Relaxed crystal structures

SrEuNBr (P2/m), relaxed in r2SCAN:
{"group": "P2/m", "cell": {"a": 6.688, "b": 3.868, "c": 7.643, "beta": 107.14}, "sites": [["Sr", "2m", 0.2723, 0, 0.8091], ["Eu", "2n", 0.2288, 0.5, 0.1733], ["N", "1a", 0, 0, 0], ["N", "1e", 0.5, 0.5, 0], ["Br", "1f", 0, 0.5, 0.5], ["Br", "1g", 0.5, 0, 0.5]]}

Eu2NBr (R-3m), relaxed in r2SCAN:
{"group": "R-3m", "cell": {"a": 3.783, "c": 21.754}, "sites": [["Eu", "6c", 0, 0, 0.2726], ["N", "3a", 0, 0, 0], ["Br", "3b", 0, 0, 0.5]]}

Sr3N2 (Immm), relaxed in r2SCAN:
{"group": "Immm", "cell": {"a": 3.82, "b": 12.128, "c": 5.272}, "sites": [["Sr", "2c", 0.5, 0.5, 0], ["Sr", "4h", 0, 0.2962, 0.5], ["N", "4g", 0, 0.343, 0]]}

EuNBr (C2/m), relaxed in r2SCAN:
{"group": "C2/m", "cell": {"a": 7.228, "b": 3.924, "c": 10.006, "beta": 86.39}, "sites": [["Eu", "4i", 0.3514, 0, 0.1431], ["Br", "4i", 0.6723, 0, 0.328], ["N", "4i", 0.0742, 0, 0.0325]]}

SrNBr (C2/m), relaxed in r2SCAN:
{"group": "C2/m", "cell": {"a": 7.391, "b": 4.185, "c": 10.099, "beta": 86.35}, "sites": [["Sr", "4i", 0.355, 0, 0.158], ["Br", "4i", 0.677, 0, 0.3319], ["N", "4i", 0.0706, 0, 0.0302]]}

Eu2NBr (P-3m1), relaxed in r2SCAN:
{"group": "P-3m1", "cell": {"a": 3.74, "c": 7.378}, "sites": [["Eu", "2d", "1/3", "2/3", 0.1817], ["N", "1a", 0, 0, 0], ["Br", "1b", 0, 0, 0.5]]}

SrEuNBr (P63mc), relaxed in r2SCAN:
{"group": "P6_3mc", "cell": {"a": 3.834, "c": 14.769}, "sites": [["Sr", "2a", 0, 0, 0], ["N", "2b", "1/3", "2/3", 0.095], ["Eu", "2b", "1/3", "2/3", 0.6824], ["Br", "2b", "1/3", "2/3", 0.3441]]}

Eu2NBr (P63/mmc), relaxed in r2SCAN:
{"group": "P6_3/mmc", "cell": {"a": 3.735, "c": 14.769}, "sites": [["Eu", "4f", "1/3", "2/3", 0.0909], ["N", "2a", 0, 0, 0], ["Br", "2b", 0, 0, 0.25]]}
